Relaxed structures from a DFT study of one Bi atom on free-standing monolayer h-BN with a four-atom hole (one N and its three neighbours) whose 6 rim atoms are replaced by O

They can include metastable forms and reference structures, such as a clean host or a free molecule. Learned potentials proposed many of the starting structures, and made any amorphous part.

A slab (B33BiN29O6, net moment 1 μB), relaxed in r2SCAN+rVV10:
69
Lattice="14.9964 0 0 -7.4982 12.9873 0 0 0 14" pbc="T T F"
B 3.713 0.657 5.641
B 11.282 0.657 5.643
N 3.684 2.115 5.649
N 11.311 2.115 5.65
O -1.202 2.245 5.644
O 1.2 2.245 5.644
B 7.497 7.247 5.649
N -4.996 8.653 5.646
N 4.995 8.653 5.648
N 7.497 8.721 5.64
B -3.738 9.358 5.648
B 6.22 9.424 5.638
B 8.775 9.424 5.637
O -6.145 10.806 5.625
N -3.722 10.794 5.642
N 3.72 10.794 5.645
O 6.143 10.806 5.626
B -4.964 11.511 5.632
B -2.486 11.526 5.647
B 2.484 11.526 5.649
B 4.962 11.511 5.634
O -4.944 12.886 5.629
O 4.942 12.886 5.63
N -2.505 12.968 5.645
N 2.503 12.968 5.647
B 6.242 0.708 5.65
B 8.752 0.708 5.651
N 6.233 2.15 5.652
N 8.762 2.15 5.653
B -0.001 2.915 5.65
B 2.436 2.869 5.651
B 4.96 2.852 5.653
B 7.497 2.871 5.654
B 10.035 2.852 5.654
B 12.559 2.869 5.652
N -2.492 4.316 5.66
N -0.001 4.349 5.66
N 2.491 4.316 5.659
N 4.989 4.305 5.656
N 7.497 4.317 5.655
N 10.006 4.305 5.656
B 3.744 5.034 5.659
B 6.245 5.04 5.655
B 8.75 5.04 5.655
B 11.25 5.034 5.659
B -1.253 5.054 5.663
B 1.251 5.054 5.663
N -1.252 6.489 5.665
N 1.25 6.489 5.665
N 3.75 6.48 5.659
N 6.253 6.496 5.652
N 8.742 6.495 5.652
N 11.245 6.48 5.659
B -2.501 7.202 5.661
B -0.001 7.207 5.664
B 2.5 7.202 5.662
B 5 7.208 5.654
B 9.995 7.208 5.653
N -2.494 8.641 5.656
N -0.001 8.646 5.66
N 2.492 8.641 5.658
B -1.247 9.365 5.656
B 1.246 9.365 5.658
B 3.736 9.358 5.651
N -1.243 10.807 5.652
N 1.241 10.807 5.653
B -0.001 11.533 5.652
N -0.001 12.977 5.651
Bi 7.496 12.978 8.375

A slab (B33BiN29O6, net moment 1 μB), relaxed in r2SCAN+rVV10:
69
Lattice="14.9964 0 0 -7.4982 12.9873 0 0 0 14" pbc="T T F"
Bi -0.001 0.001 6.997
N 7.497 0.003 7.001
B 3.732 0.678 6.997
B 6.246 0.724 6.999
B 8.747 0.724 7.002
B 11.262 0.677 7.001
N 3.681 2.126 6.998
N 11.313 2.126 7
N 6.232 2.163 7
N 8.762 2.163 7.001
O -1.187 2.277 6.997
O 1.185 2.278 6.996
B 2.452 2.894 6.998
B 4.966 2.868 6.999
B 7.497 2.885 7
B 10.027 2.868 7
B 12.542 2.894 7
B -0.001 2.99 6.999
N -2.492 4.329 7.001
N 2.49 4.329 7.001
N 4.989 4.317 7
N 7.497 4.329 6.999
N 10.005 4.317 7
N -0.001 4.39 7.004
B 3.749 5.049 7.001
B 11.245 5.048 7.001
B -1.26 5.082 7.003
B 1.258 5.082 7.004
B 6.247 5.051 6.999
B 8.747 5.051 6.999
N -1.254 6.507 7.005
N 1.252 6.507 7.005
N 3.751 6.492 7.002
N 6.253 6.507 6.999
N 8.741 6.507 6.999
N 11.243 6.492 7
B -2.503 7.213 7.002
B -0.001 7.222 7.005
B 2.501 7.213 7.003
B 5 7.215 7
B 9.994 7.215 6.999
B 7.497 7.251 6.999
N -2.491 8.648 7
N 2.488 8.648 7.003
N -4.996 8.665 6.997
N -0.001 8.658 7.004
N 4.993 8.665 7
N 7.497 8.736 6.998
B -3.728 9.355 6.997
B -1.245 9.376 7.002
B 1.242 9.376 7.004
B 3.725 9.355 7.002
B 6.217 9.416 7
B 8.777 9.416 6.998
O -6.12 10.821 6.997
N -3.698 10.792 6.995
N -1.238 10.819 7
N 1.235 10.819 7.003
N 3.695 10.792 7.002
O 6.118 10.821 7.002
B -4.91 11.492 6.995
B -2.468 11.537 6.997
B -0.001 11.547 7.001
B 2.466 11.536 7.002
B 4.908 11.492 7.002
O -4.934 12.876 6.996
O 4.931 12.876 7.002
N -2.505 12.98 6.997
N 2.502 12.98 7.002
